Relaxed structures: amorphous SiO2/HfO2 with an oxide layer of 75% C and 25% Cs

Each slab has the added oxide between SiO2 below and HfO2 above. Learned potentials melted, quenched and relaxed it. DFT then relaxed only its middle, for up to 12 steps.

A slab (C6Cs2Hf24O109Si24), relaxed in r2SCAN:
165
Lattice="10.5 0 0 0 10.5 0 0 0 30" pbc="T T F"
O 2.196 9.582 5.023
O 3.457 1.497 5.162
O 4.907 9.695 5.181
O 2.229 6.995 5.308
O 3.56 4.339 5.405
O 10.252 8.343 5.538
Si 3.481 10.419 5.593
Si 1.383 8.343 5.742
O 7.583 8.795 5.793
Si 3.714 2.834 6.092
Si 2.72 5.62 6.072
O 10.402 2.577 6.303
Si 6.082 9.27 6.258
O 9.355 0.16 6.378
O 1.267 4.969 6.392
Si 9.071 9.065 6.449
O 5.261 2.635 6.612
O 6.335 0.138 7.073
Si 0.986 3.529 7.066
O 5.471 8.047 7.122
Si 9.438 1.567 7.159
O 2.467 2.821 7.189
O 3.37 10.364 7.233
O 7.912 2.169 7.311
O 3.667 6.087 7.318
O 1.453 8.596 7.348
Si 6.341 1.71 7.428
O 9.073 8.654 8.037
Si 4.519 7.212 8.13
Si 2.511 9.425 8.251
O 0.241 3.894 8.44
O 10.253 1.353 8.553
O 9.43 6.233 8.778
O 3.45 8.221 8.841
O 5.851 1.918 8.925
Si 0.022 5.18 9.347
O 5.428 6.495 9.272
Si 9.079 7.708 9.354
O 1.655 10.256 9.359
O 1.339 6.038 9.816
Si 0.478 0.787 9.902
O 7.63 7.7 10.126
Si 6.096 2.396 10.4
O 10.303 8.038 10.391
O 6.947 3.794 10.528
Si 6.187 7.065 10.6
O 9.944 4.45 10.658
O 1.266 1.929 10.791
O 9.84 0.26 10.959
Si 1.068 7.173 10.989
O 6.991 1.314 11.205
O 4.649 2.338 11.152
O 5.168 8.12 11.276
O 2.357 8.038 11.398
O 3.771 10.294 11.716
O 6.523 5.93 11.769
Si 7.292 4.494 11.981
Si 3.782 8.658 12.056
Si 10.273 4.816 12.183
Si 4.159 1.255 12.283
O 0.522 6.266 12.278
Si 1.311 2.165 12.408
Si 9.646 0.134 12.622
O 8.725 4.884 12.715
O 3.523 5.354 12.725
Si 6.939 1.654 12.795
O 0.718 3.648 12.809
O 2.848 1.978 12.954
O 6.825 3.29 13.009
O 0.399 1.071 13.177
O 9.613 9.184 13.181
O 8.297 0.965 13.312
O 5.467 1.108 13.327
C 4.288 5.521 13.581
O 3.86 8.337 13.58
Cs 6.873 8.385 14.105
O 5.058 5.62 14.448
Cs 1.237 8.194 14.759
O 10.062 5.094 15.403
C 8.93 4.858 15.536
O 7.807 4.621 15.686
O 3.811 0.356 15.79
O 2.453 4.761 15.784
O 9.165 10.289 16.079
C 4.52 1.146 16.23
C 2.176 3.746 16.25
C 9.067 0.898 16.362
O 5.256 1.954 16.662
O 8.954 2.025 16.669
O 1.904 2.704 16.714
O 8.278 7.378 16.859
O 6.033 7.089 17.058
C 7.244 6.838 17.35
O 7.486 6.077 18.407
O 7.149 1.015 18.743
O 0.146 1.087 18.744
O 0.221 6.332 18.745
O 3.53 6.351 18.739
O 3.626 1.1 18.756
O 7.14 3.493 18.847
O 0.119 3.552 18.845
O 3.657 3.562 18.82
O 0.194 8.814 18.77
O 3.583 8.836 18.764
Hf 5.209 7.61 19.006
O 7.121 8.623 18.966
Hf 5.402 2.248 19.137
Hf 1.88 2.272 19.145
Hf 9.035 7.561 19.056
Hf 8.892 2.248 19.15
Hf 1.878 7.495 19.217
Hf 0.139 4.938 20.29
Hf 3.656 4.935 20.265
Hf 7.17 4.882 20.291
O 5.486 6.071 20.301
Hf 7.14 10.146 20.283
Hf 0.144 10.203 20.277
Hf 3.632 10.215 20.288
O 8.862 6.09 20.48
O 1.883 0.84 20.578
O 5.395 0.829 20.56
O 8.89 0.824 20.569
O 1.892 6.069 20.635
O 1.902 3.552 20.743
O 5.3 8.806 20.727
O 8.964 8.809 20.721
O 8.886 3.547 20.765
O 5.398 3.557 20.759
O 1.894 8.809 20.762
O 0.142 4.707 22.433
O 3.641 4.705 22.435
O 7.144 4.707 22.434
O 0.142 9.955 22.416
O 3.639 9.954 22.415
O 7.141 9.954 22.417
O 0.144 2.184 22.624
O 3.646 2.181 22.624
O 7.145 2.183 22.625
O 0.142 7.428 22.616
O 3.644 7.429 22.618
O 7.143 7.428 22.617
Hf 1.895 3.297 22.92
Hf 5.394 3.297 22.921
Hf 8.894 3.299 22.92
Hf 1.893 8.546 22.9
Hf 5.394 8.545 22.9
Hf 8.894 8.544 22.9
Hf 0.144 0.709 24.003
Hf 3.644 0.707 24.003
Hf 7.145 0.709 24.004
Hf 0.143 5.965 24.013
Hf 3.643 5.966 24.014
Hf 7.143 5.965 24.014
O 1.895 1.859 24.439
O 5.396 1.858 24.442
O 8.894 1.857 24.442
O 1.891 4.673 24.389
O 5.393 4.673 24.388
O 8.892 4.673 24.389
O 1.892 7.115 24.433
O 5.393 7.115 24.435
O 8.893 7.114 24.435
O 1.895 9.92 24.368
O 5.392 9.92 24.367
O 8.896 9.918 24.368

A slab (C6Cs2Hf24O109Si24), relaxed in r2SCAN:
165
Lattice="10.5 0 0 0 10.5 0 0 0 31" pbc="T T F"
O 2.8 1.732 5.476
O 3.78 4.45 5.569
O 2.109 9.531 5.708
O 5.702 6.305 5.824
O 2.849 6.98 5.901
Si 4.111 5.93 6.22
Si 3.501 2.99 6.258
O 8.087 7.658 6.294
Si 2.239 0.499 6.406
Si 1.842 8.138 6.55
O 0.204 7.961 6.606
O 4.866 2.257 6.748
O 8.111 5.045 6.697
Si 7.133 6.383 6.696
O 0.777 1.049 6.833
O 9.102 10.183 6.811
O 8.94 2.442 7.121
Si 9.228 8.556 7.064
Si 9.775 1.052 7.42
O 2.535 3.349 7.523
O 3.264 0.193 7.688
Si 8.142 3.76 7.722
O 4.159 5.885 7.843
O 6.579 3.515 8
O 2.259 8.384 8.119
Si 5.511 2.351 8.222
O 6.653 6.576 8.238
O 4.837 8.443 8.252
Si 3.508 9.333 8.582
Si 5.133 6.892 8.687
O 8.918 8.432 8.654
O 6.283 1.079 8.868
O 9.939 0.973 9.04
Si 2.794 3.078 9.092
O 8.663 4.085 9.233
O 4.367 2.756 9.291
O 1.877 1.805 9.377
O 2.376 4.248 10.111
O 3.613 9.757 10.122
Si 0.528 1.426 10.152
O 4.785 6.506 10.218
Si 8.455 8.738 10.181
O 7.865 10.229 10.34
Si 6.864 0.965 10.38
O 7.228 7.766 10.638
Si 7.884 3.885 10.669
O 6.403 4.538 10.785
O 7.627 2.29 10.851
O 10.472 2.693 10.955
O 1.07 0.388 11.277
O 5.583 0.697 11.329
Si 5.265 5.493 11.418
O 9.546 8.638 11.405
Si 4.446 10.072 11.485
Si 2.532 4.021 11.722
O 8.896 4.477 11.804
O 5.128 8.731 12.021
O 2.682 2.451 12.081
O 3.915 4.822 12.076
Si 6.5 7.884 12.105
Si 10.215 3.635 12.251
O 1.119 4.521 12.405
Si 2.067 0.979 12.452
O 5.99 6.414 12.544
O 3.346 0.004 12.575
Cs 2.121 7.471 12.924
Si 9.094 9.098 12.941
O 7.53 8.634 13.091
O 9.29 0.177 13.168
O 9.878 2.747 13.54
O 6.498 3.421 13.661
O 1.246 0.977 13.809
O 9.966 8.246 14.006
Si 10.15 1.231 14.13
C 6.555 2.888 14.69
O 7.748 6.245 15.108
O 3.86 7.379 15.246
C 10.387 8.64 15.302
O 1.103 8.804 15.441
O 9.823 1.003 15.627
C 7.168 7.147 15.585
O 6.607 2.348 15.71
O 6.573 8.045 16.036
C 3.919 8.218 16.064
O 9.465 8.784 16.155
O 10.076 4.646 16.583
O 3.973 9.093 16.825
C 9.263 5.141 17.23
Hf 9.962 0.021 17.433
O 8.397 5.665 17.82
O 1.879 6.131 17.934
O 1.104 0.798 17.964
O 4.158 6.345 18.004
O 8.526 0.995 18.173
Cs 4.863 1.135 18.368
C 2.959 6.607 18.378
O 2.856 7.333 19.476
O 10.048 9.793 19.595
O 10.041 7.142 19.849
O 6.668 7.285 19.774
O 3.001 9.945 19.831
Hf 1.405 0.606 19.942
O 10.032 4.654 19.855
O 6.558 4.761 19.864
O 6.754 10.13 19.957
O 3.151 4.948 20.07
Hf 4.976 6.072 20.051
Hf 8.45 0.644 20.158
Hf 1.223 5.937 20.197
O 2.305 2.283 20.287
Hf 8.297 6.123 20.262
O 10.298 1.632 20.779
O 8.01 2.415 21.001
O 4.905 2.42 21.137
Hf 9.92 3.433 21.41
Hf 3.241 3.505 21.422
O 4.75 7.519 21.364
Hf 10.12 8.578 21.392
Hf 3.148 8.811 21.406
Hf 6.515 8.776 21.353
Hf 6.443 3.524 21.468
O 1.398 7.404 21.566
O 8.323 7.521 21.669
O 1.241 4.556 21.834
O 1.275 9.985 21.831
O 8.328 4.813 21.893
O 4.901 4.92 21.915
O 8.472 10.012 21.896
O 4.822 9.918 21.972
O 3.08 3.591 23.546
O 6.58 3.59 23.548
O 10.079 3.592 23.55
O 3.08 8.839 23.547
O 6.579 8.84 23.548
O 10.078 8.841 23.546
O 3.08 0.867 23.743
O 6.58 0.868 23.744
O 10.079 0.868 23.744
O 3.08 6.118 23.744
O 6.581 6.117 23.744
O 10.081 6.119 23.741
Hf 1.329 5.005 24.032
Hf 4.83 5.005 24.032
Hf 8.33 5.005 24.032
Hf 1.329 10.255 24.029
Hf 4.83 10.254 24.031
Hf 8.329 10.256 24.031
Hf 3.08 2.341 25.13
Hf 6.58 2.342 25.132
Hf 10.08 2.341 25.132
Hf 3.08 7.591 25.131
Hf 6.581 7.59 25.131
Hf 10.08 7.59 25.13
O 1.333 3.635 25.504
O 4.826 3.635 25.505
O 8.327 3.637 25.506
O 1.328 8.885 25.502
O 4.829 8.885 25.505
O 8.329 8.885 25.504
O 1.329 1.194 25.555
O 4.83 1.195 25.556
O 8.33 1.196 25.556
O 1.329 6.445 25.556
O 4.831 6.445 25.556
O 8.332 6.444 25.556

A slab (C6Cs2Hf24O109Si24), relaxed in r2SCAN:
165
Lattice="10.5 0 0 0 10.5 0 0 0 31" pbc="T T F"
O 2.996 5.014 5.454
O 5.246 6.572 5.795
O 5.366 3.873 5.855
Si 4.455 5.193 6.157
O 0.257 4.085 6.419
O 7.318 8.254 6.39
Si 1.819 4.564 6.522
O 7.016 1.911 6.594
O 10.146 8.079 6.744
Si 5.887 7.631 6.88
O 3.101 0.407 6.976
O 2.465 3.141 7.043
Si 5.922 2.995 7.115
O 4.772 8.794 7.133
O 1.563 6.036 7.185
Si 8.675 8.676 7.228
O 8.685 10.321 7.276
Si 8.118 1.306 7.628
Si 0.922 7.451 7.624
O 2.119 8.527 7.562
Si 3.167 1.871 7.723
O 9.255 2.443 7.739
Si 3.418 9.474 7.709
O 4.248 5.209 7.815
O 4.739 2.2 7.872
Si 10.026 3.853 7.872
O 6.521 4.073 8.206
O 9.201 5.213 8.273
O 6.17 6.789 8.253
Si 5.619 5.339 8.726
O 8.483 7.932 8.653
O 7.323 1.287 9.043
O 0.644 3.569 9.026
O 0.328 7.123 9.118
O 2.486 1.594 9.179
Si 9.276 6.598 9.171
O 3.622 9.763 9.311
Si 3.186 0.532 10.213
O 5.791 5.351 10.328
O 8.909 3.166 10.371
Si 7.74 2.021 10.46
Si 0.044 3.055 10.47
O 8.45 6.18 10.537
O 0.303 1.479 10.671
O 6.274 7.712 10.857
O 4.389 1.23 10.96
O 6.473 2.692 11.177
Si 6.927 6.22 11.154
O 2.181 10.419 11.335
O 8.317 0.856 11.387
C 6.711 8.814 11.432
O 5.978 9.754 11.644
O 0.717 3.847 11.727
O 8.025 8.769 11.725
Si 0.854 0.623 11.926
Si 5.238 2.071 12.035
Cs 3.038 7.65 12.188
O 10.291 9.977 12.349
Si 8.68 10.158 12.365
O 4.266 3.21 12.599
O 6.789 5.994 12.725
O 1.184 1.674 13.108
O 5.752 1.215 13.286
Si 0.966 3.288 13.273
O 4.384 5.495 13.766
O 8.101 10.466 13.81
O 2.257 3.945 13.994
Si 3.921 3.947 14.014
O 10.086 3.558 14.063
Si 5.851 6.198 14.099
O 2.031 9.801 14.255
Si 6.929 0.967 14.358
O 5.458 7.741 14.396
O 7.62 2.463 14.546
C 2.132 0.127 15.078
Si 9.089 2.924 15.193
O 4.706 3.358 15.286
O 6.567 5.441 15.298
O 6.357 0.297 15.67
O 9.123 7.919 15.847
O 2.259 0.975 15.853
O 9.737 1.749 16.043
O 8.617 3.996 16.33
Hf 5.094 8.45 16.304
Hf 6.376 3.794 16.419
C 8.463 8.641 16.56
O 2.964 8.773 16.649
O 7.162 8.506 16.817
O 8.919 9.718 17.213
O 4.859 6.91 17.34
O 7.232 2.163 17.455
Cs 0.283 6.167 17.461
Hf 7.081 0.198 17.653
O 0.878 3.27 17.654
O 5.196 9.908 17.679
C 2.406 8.916 17.804
Hf 9.393 2.614 17.941
O 1.155 9.209 17.878
O 5.619 4.334 18.134
C 1.748 2.875 18.524
O 2.888 3.419 18.552
O 3.076 8.729 18.88
O 8.992 0.956 19.101
O 9.013 4.088 19.113
Hf 5.342 6.19 19.151
O 1.357 1.95 19.335
Hf 10.155 9.732 19.343
O 9.187 8.027 19.391
O 3.988 1.132 19.499
O 6.578 0.16 19.663
Hf 4.749 9.72 19.69
Hf 4.595 3.15 19.856
O 7.11 5.902 19.932
O 5.885 8.044 20.1
O 4.269 5.116 20.31
O 6.552 2.865 20.584
O 0.963 4.404 20.612
C 1.317 5.507 20.675
O 1.63 6.625 20.665
O 0.951 10.189 20.655
Hf 8.113 4.377 20.841
Hf 7.885 7.718 20.834
Hf 2.491 0.937 20.97
Hf 7.808 1.132 20.978
O 8.683 9.746 21.265
O 9.042 2.622 21.435
O 3.765 9.905 21.415
O 3.576 2.659 21.461
O 8.989 6.15 21.472
O 2.462 0.967 23.077
O 7.713 0.967 23.066
O 2.464 4.446 23.075
O 7.714 4.444 23.067
O 2.476 7.956 23.072
O 7.727 7.956 23.062
O 4.991 0.957 23.272
O 10.243 0.958 23.273
O 4.992 4.451 23.271
O 10.244 4.451 23.273
O 5.002 7.955 23.26
O 10.254 7.954 23.263
Hf 9.14 6.202 23.549
Hf 9.14 9.704 23.548
Hf 3.875 2.705 23.563
Hf 9.127 2.704 23.556
Hf 3.888 6.204 23.554
Hf 3.887 9.705 23.556
Hf 6.477 7.954 24.648
Hf 1.217 0.955 24.663
Hf 6.47 0.956 24.655
Hf 1.219 4.451 24.662
Hf 6.47 4.451 24.655
Hf 1.225 7.953 24.656
O 2.513 2.706 25.044
O 7.764 2.705 25.035
O 2.521 6.203 25.026
O 7.772 6.203 25.018
O 2.521 9.707 25.028
O 7.772 9.707 25.017
O 0.07 2.704 25.086
O 5.322 2.705 25.084
O 0.08 6.207 25.08
O 5.332 6.209 25.076
O 0.08 9.701 25.079
O 5.333 9.702 25.078

A slab (C6Cs2Hf24O109Si24), relaxed in r2SCAN:
165
Lattice="10.5 0 0 0 10.5 0 0 0 31" pbc="T T F"
O 10.183 8.895 5.474
O 0.717 1.18 5.697
O 9.416 6.224 5.745
O 10.373 3.712 5.823
O 7.665 4.291 6.094
O 4.187 0.811 6.192
O 5.076 3.48 6.237
Si 9.2 7.764 6.24
Si 0.645 10.102 6.169
O 7.568 8.087 6.293
O 2.205 9.547 6.324
O 2.51 2.918 6.373
Si 9.216 4.729 6.398
Si 0.905 2.618 6.499
O 4.89 8.663 6.647
Si 3.995 2.358 6.766
Si 6.223 4.49 6.842
O 5.842 6.102 6.804
Si 3.746 9.859 6.865
Si 6.169 7.696 7.102
O 10.27 10.38 7.502
O 9.73 7.758 7.774
O 9.373 4.705 8.029
O 0.59 2.769 8.119
O 4.166 2.169 8.386
O 6.368 3.982 8.37
Si 9.988 9.17 8.516
O 3.679 10.112 8.485
O 6.127 0.39 8.667
O 6.428 7.874 8.726
Si 10.389 3.931 9.041
Si 4.596 0.791 9.148
O 0.977 9.071 9.136
O 8.571 9.499 9.193
Si 7.489 0.152 9.519
O 8.358 1.508 9.466
O 0.874 5.031 9.677
Si 6.33 4.347 9.924
O 7.106 5.739 10.082
Si 6.711 7.288 10.216
O 9.735 3.359 10.423
O 2.206 7.015 10.415
O 4.827 4.379 10.487
Si 1.552 8.493 10.493
O 4.409 0.999 10.739
Si 8.468 2.445 10.776
O 7.102 3.298 10.873
Si 1.53 5.663 11.008
O 6.957 10.401 11.008
O 5.337 7.423 11.072
O 7.901 7.87 11.173
O 2.657 9.37 11.252
O 0.183 8.482 11.383
O 2.532 4.584 11.622
Si 4.077 4.317 11.921
O 8.489 1.606 12.175
O 0.652 6.142 12.308
Si 4.442 1.27 12.358
Si 7.331 0.478 12.496
O 4.149 2.853 12.605
Si 5.17 7.091 12.659
O 4.696 5.534 12.839
Si 0.323 7.675 12.784
Si 7.937 8.111 12.787
Si 2.923 9.222 12.851
O 5.91 1.038 12.99
O 3.413 0.258 13.166
O 4.098 8.158 13.222
O 7.861 9.658 13.247
O 6.638 7.29 13.36
O 9.346 7.607 13.452
O 1.558 8.522 13.508
Cs 7.643 4.057 14.558
O 7.831 1.134 15.22
O 2.693 5.807 15.407
C 3.833 5.946 15.573
O 4.976 6.085 15.722
O 0.748 2.896 15.941
O 4.402 3.017 16.109
C 7.471 1.492 16.41
C 0.365 1.966 16.51
O 0.871 8.518 16.545
Cs 8.245 8.617 16.486
C 4.031 2.047 16.614
C 2.008 8.528 16.596
O 3.159 8.533 16.579
O 7.544 2.686 16.833
O 10.496 1.001 17.052
O 3.595 1.058 17.058
O 7.004 0.553 17.244
O 7.63 5.708 17.242
O 9.898 5.605 17.259
C 8.746 5.3 17.692
O 8.696 4.653 18.846
O 1.855 4.775 19.112
O 5.19 4.778 19.126
O 1.8 7.248 19.123
O 8.875 9.941 19.083
O 1.776 10.011 19.112
O 5.193 10.03 19.134
O 1.748 1.991 19.19
O 5.223 2.005 19.188
O 5.236 7.252 19.158
Hf 6.999 0.719 19.331
O 8.838 1.933 19.257
O 8.767 7.138 19.272
Hf 0.15 5.998 19.413
Hf 6.881 5.99 19.458
Hf 0.026 0.658 19.565
Hf 3.51 0.683 19.55
Hf 3.523 5.924 19.597
Hf 5.277 8.654 20.65
Hf 8.75 3.288 20.692
Hf 1.758 3.36 20.652
Hf 5.277 3.352 20.657
Hf 1.771 8.622 20.663
Hf 8.773 8.613 20.652
O 7.069 4.514 20.816
O 10.451 4.497 20.756
O 7.037 9.748 20.81
O 3.513 4.496 21.003
O 0.037 9.748 20.988
O 3.5 9.756 20.982
O 3.504 1.98 21.129
O 7.008 1.987 21.092
O 0.092 7.21 21.091
O 3.499 7.23 21.133
O 6.961 7.23 21.11
O 0.037 1.982 21.159
O 1.765 3.13 22.801
O 5.264 3.127 22.802
O 8.771 3.132 22.803
O 1.763 8.379 22.8
O 5.268 8.376 22.798
O 8.775 8.382 22.801
O 1.766 0.602 23.001
O 5.265 0.6 22.995
O 8.767 0.602 23
O 5.264 5.85 22.995
O 1.762 5.852 22.998
O 8.765 5.852 22.994
Hf 0.016 1.717 23.288
Hf 3.514 1.716 23.286
Hf 7.014 1.714 23.287
Hf 0.014 6.969 23.284
Hf 3.512 6.964 23.28
Hf 7.013 6.964 23.282
Hf 1.761 4.379 24.387
Hf 5.262 4.378 24.386
Hf 8.765 4.381 24.387
Hf 1.766 9.628 24.387
Hf 5.265 9.626 24.384
Hf 8.768 9.63 24.389
O 0.017 0.278 24.817
O 3.517 0.273 24.811
O 7.013 0.274 24.812
O 0.015 3.088 24.76
O 3.513 3.083 24.76
O 7.011 3.083 24.758
O 0.011 5.53 24.813
O 3.513 5.524 24.808
O 7.013 5.525 24.809
O 0.015 8.336 24.76
O 3.516 8.331 24.753
O 7.016 8.333 24.753

A slab (C6Cs2Hf24O109Si24), relaxed in r2SCAN:
165
Lattice="10.5 0 0 0 10.5 0 0 0 30" pbc="T T F"
O 1.71 0.561 5.063
O 2.025 3.406 5.191
O 9.518 6.581 5.443
O 8.828 3.955 5.502
O 2.77 6.049 5.453
O 10.242 9.147 5.537
O 4.935 7.755 5.566
O 2.35 8.626 5.571
Si 1.447 2 5.784
O 10.325 1.927 5.907
Si 1.227 9.735 5.906
O 7.623 1.511 6.012
Si 3.375 7.465 6.021
O 7.717 8.217 6.118
Si 2.111 4.739 6.167
Si 9.323 7.994 6.225
Si 8.882 2.516 6.279
Si 9.522 5.212 6.286
Si 6.15 8.318 6.537
O 5.924 9.937 6.63
O 0.576 4.932 6.665
Si 6.875 0.625 7.178
O 2.175 1.933 7.241
O 3.033 4.495 7.462
O 1.116 10.161 7.496
O 3.365 7.484 7.647
O 8.635 5.38 7.653
O 9.944 7.774 7.731
O 8.842 2.826 7.877
O 5.944 7.46 7.918
O 8.086 10.448 8.023
O 5.98 1.523 8.17
Si 1.67 0.915 8.394
Si 8.258 4.146 8.628
Si 4.543 7.228 8.736
O 6.67 3.954 8.852
O 3.086 0.311 8.983
Si 3.436 4.552 9.012
Si 5.755 2.636 9.334
O 4.501 5.754 9.335
O 4.231 3.199 9.397
Si 9.882 7.769 9.357
Si 8.323 10.441 9.607
O 0.75 1.21 9.666
O 4.172 8.421 9.804
O 2.129 4.817 9.89
O 9.816 9.485 9.88
O 9.094 4.323 9.966
O 0.633 7.03 9.977
O 8.493 7.288 10.064
O 8.754 1.373 10.182
Si 3.486 9.847 10.235
O 7.035 9.934 10.399
O 6.089 1.96 10.754
Si 0.558 10.493 10.752
Si 1.521 5.952 10.937
O 1.932 9.695 10.936
O 4.534 0.117 11.165
Si 6.179 0.383 11.533
Si 9.443 4.489 11.52
Si 8.018 7.084 11.632
O 0.416 5.036 11.733
Si 8.909 1.541 11.817
O 2.556 6.621 11.868
O 10.264 0.572 12.032
O 8.395 5.585 12.106
O 6.451 7.275 12.11
O 9.274 3.052 12.24
O 7.548 1.038 12.449
O 8.496 8.365 12.546
Cs 4.641 4.887 12.604
O 6.027 9.802 12.85
O 2.19 2.584 13.246
Si 6.924 8.525 13.163
O 2.458 9.192 13.643
C 1.269 2.434 13.947
C 3.118 8.297 13.956
O 10.465 6.399 14.184
O 3.813 7.448 14.357
O 0.348 2.288 14.631
C 0.836 5.799 14.645
O 6.997 8.228 14.742
O 1.714 5.191 15.139
O 6.769 2.238 15.301
O 10.327 8.654 15.609
O 3.574 2.854 15.757
C 7.468 2.83 16.018
C 10.342 9.83 16.142
C 4.206 3.728 16.186
Hf 8.369 8.09 16.185
O 5.002 4.578 16.425
O 9.135 10.297 16.41
O 0.918 10.43 16.427
O 8.591 6.243 16.575
Cs 4.983 10.232 16.619
O 8.16 3.472 16.694
O 7.475 8.726 17.853
O 3.027 1.224 18.275
O 6.997 1.216 18.264
O 3.188 4.064 18.299
O 10.416 4.145 18.337
Hf 8.778 5.413 18.418
O 3.263 6.633 18.409
O 10.495 6.622 18.423
O 10.159 1.389 18.454
O 6.699 6.122 18.457
O 10.252 9.322 18.509
Hf 1.334 0.223 18.579
Hf 4.87 5.36 18.708
Hf 8.55 10.488 18.667
Hf 1.569 5.23 18.864
O 5.116 8.823 19.525
O 5.241 3.666 19.616
O 8.276 3.725 19.608
O 1.858 9.091 19.707
Hf 3.308 2.475 19.797
Hf 6.842 7.825 19.762
Hf 6.728 2.304 19.905
Hf 10.175 2.757 19.895
Hf 10.333 7.932 19.919
Hf 3.422 7.921 19.977
O 1.544 3.771 20.224
O 8.643 6.519 20.211
O 8.404 9.066 20.183
O 1.464 1.268 20.35
O 8.538 1.249 20.409
O 4.967 1.315 20.429
O 4.981 6.399 20.415
O 1.555 6.566 20.431
O 3.276 2.416 22.033
O 6.776 2.423 22.038
O 10.27 2.42 22.027
O 3.284 7.664 22.029
O 6.791 7.671 22.032
O 10.275 7.666 22.023
O 3.281 5.137 22.229
O 6.78 5.144 22.235
O 10.28 5.138 22.225
O 3.283 10.389 22.221
O 6.781 10.393 22.228
O 10.277 10.392 22.217
Hf 1.529 1.004 22.506
Hf 5.031 1.008 22.519
Hf 8.529 1.012 22.512
Hf 1.53 6.251 22.51
Hf 5.031 6.255 22.518
Hf 8.533 6.259 22.514
Hf 3.277 3.666 23.621
Hf 6.778 3.673 23.625
Hf 10.276 3.667 23.617
Hf 3.282 8.918 23.611
Hf 6.786 8.921 23.617
Hf 10.281 8.92 23.607
O 1.521 2.37 23.982
O 5.024 2.373 23.995
O 8.529 2.378 23.99
O 1.528 4.814 24.044
O 5.025 4.817 24.049
O 8.53 4.821 24.046
O 1.53 7.623 23.977
O 5.036 7.624 23.987
O 8.541 7.627 23.989
O 1.532 10.065 24.032
O 5.031 10.065 24.041
O 8.534 10.071 24.039

A slab (C6Cs2Hf24O109Si24), relaxed in r2SCAN:
165
Lattice="10.5 0 0 0 10.5 0 0 0 31" pbc="T T F"
O 8.546 9.016 5.439
O 9.991 1.163 5.636
O 8.214 6.169 5.669
O 1.482 3.083 6.065
O 9.409 3.753 6.082
Si 7.879 7.685 6.203
Si 9.007 10.452 6.191
O 6.736 4.058 6.265
O 2.165 5.665 6.348
O 7.59 0.715 6.408
Si 10.462 2.546 6.425
O 6.249 7.796 6.358
Si 8.198 4.75 6.512
O 4.088 3.887 6.685
O 3.49 7.952 6.652
Si 2.477 4.132 6.833
O 5.176 10.099 6.874
Si 4.969 8.501 7.096
Si 2.273 7.023 7.246
Si 5.566 3.624 7.314
O 0.841 7.789 7.295
Si 6.334 0.602 7.426
O 9.816 9.944 7.516
O 5.664 2.043 7.626
O 8.616 7.689 7.641
O 10.492 2.224 8.008
Si 10.016 8.405 8.017
O 8.33 4.993 8.129
O 2.137 4.033 8.418
O 5.89 4.426 8.712
O 4.992 8.235 8.685
O 6.987 0.029 8.791
O 2.608 6.528 8.771
Si 7.31 4.896 9.393
Si 0.186 1.602 9.472
Si 2.167 5.171 9.552
O 10.063 8.217 9.604
O 1.243 0.394 9.736
O 9.25 1.042 9.801
Si 4.19 8.454 10.05
O 2.585 8.785 10.056
Si 7.806 0.463 10.192
O 0.734 5.737 10.169
O 7.755 3.662 10.309
O 7.184 6.228 10.296
O 0.743 2.734 10.508
O 3.126 4.641 10.732
O 10.194 5.082 10.944
O 4.401 7.12 10.925
O 8.144 9.538 10.92
O 4.841 9.712 10.89
Si 1.63 9.816 10.881
Si 9.427 8.574 11.05
O 7.283 1.508 11.288
Si 0.169 3.672 11.684
O 0.301 9.252 11.691
Si 7.744 3.133 11.869
Si 7.562 6.291 11.889
O 8.836 7.365 11.998
O 2.589 10.397 12.093
Si 3.049 4.458 12.334
Si 4.167 9.991 12.345
O 9.394 2.917 12.353
O 7.91 4.855 12.476
Si 4.654 7.063 12.514
O 1.455 4.081 12.67
O 6.25 6.846 12.743
O 3.889 3.167 12.825
O 6.535 2.939 13.022
O 3.682 5.819 13.018
O 4.851 0.722 13.117
O 4.239 8.538 13.138
Si 5.138 2.302 13.448
Cs 1.767 1.52 14.698
Cs 9.819 7.218 15.016
O 4.989 2.385 15.069
O 9.742 4.067 15.227
C 8.946 3.223 15.307
O 1.569 9.16 15.333
O 8.202 2.345 15.443
O 6.713 4.786 15.817
O 4.564 5.295 15.826
C 5.834 5.708 15.877
C 2.45 8.885 16.142
O 5.992 6.908 16.226
O 2.992 7.689 16.201
Hf 5.331 3.357 16.706
O 2.913 9.779 16.998
O 3.377 3.142 17.415
Hf 4.135 6.66 17.479
C 10.463 2.188 17.724
O 6.123 2.095 17.951
O 2.672 5.166 18.02
O 0.498 7.355 18.025
C 2.789 3.925 18.245
O 5.359 5.024 18.266
O 4.962 8.278 18.401
O 9.981 2.653 18.628
C 1.18 7.215 19.008
O 2.553 7.521 19.021
Hf 3.324 9.73 19
O 2.29 3.424 19.326
O 1.484 10.165 19.531
O 4.127 0.901 19.597
Hf 5.913 1.659 19.832
O 7.386 3.352 19.9
O 7.337 6.697 19.898
O 6.703 10.193 19.928
Hf 6.062 4.951 20.124
O 0.853 6.807 20.19
Hf 5.823 8.206 20.223
O 4.813 3.335 20.736
O 4.716 6.39 20.696
O 4.023 8.816 20.797
O 9.597 8.978 21.131
O 9.58 1.254 21.169
O 9.635 4.914 21.228
Hf 2.78 7.047 21.226
Hf 2.886 3.238 21.283
Hf 0.734 10.321 21.26
Hf 8.65 3.194 21.401
Hf 8.709 6.646 21.371
Hf 8.095 10.28 21.4
O 1.794 1.612 21.807
O 7.067 1.607 21.807
O 2.259 5.063 21.778
O 7.221 5.102 21.9
O 7.107 8.469 21.875
O 1.691 8.62 21.919
O 3.12 3.321 23.483
O 8.37 3.323 23.489
O 3.122 6.82 23.481
O 8.373 6.819 23.488
O 3.121 10.317 23.481
O 8.373 10.32 23.489
O 0.592 3.324 23.678
O 5.845 3.326 23.681
O 0.595 6.823 23.68
O 5.846 6.826 23.682
O 0.594 10.325 23.68
O 5.846 10.327 23.68
Hf 1.708 1.575 23.965
Hf 6.96 1.575 23.972
Hf 1.709 5.074 23.966
Hf 6.96 5.075 23.974
Hf 1.71 8.574 23.966
Hf 6.961 8.575 23.973
Hf 4.373 3.324 25.067
Hf 9.625 3.324 25.072
Hf 4.373 6.824 25.067
Hf 9.625 6.823 25.072
Hf 4.372 10.323 25.066
Hf 9.625 10.324 25.073
O 3.078 1.572 25.436
O 8.329 1.575 25.445
O 3.08 5.075 25.437
O 8.33 5.076 25.448
O 3.079 8.572 25.439
O 8.331 8.571 25.447
O 0.271 1.575 25.494
O 5.519 1.575 25.494
O 0.273 5.073 25.492
O 5.52 5.074 25.495
O 0.272 8.575 25.492
O 5.519 8.576 25.494
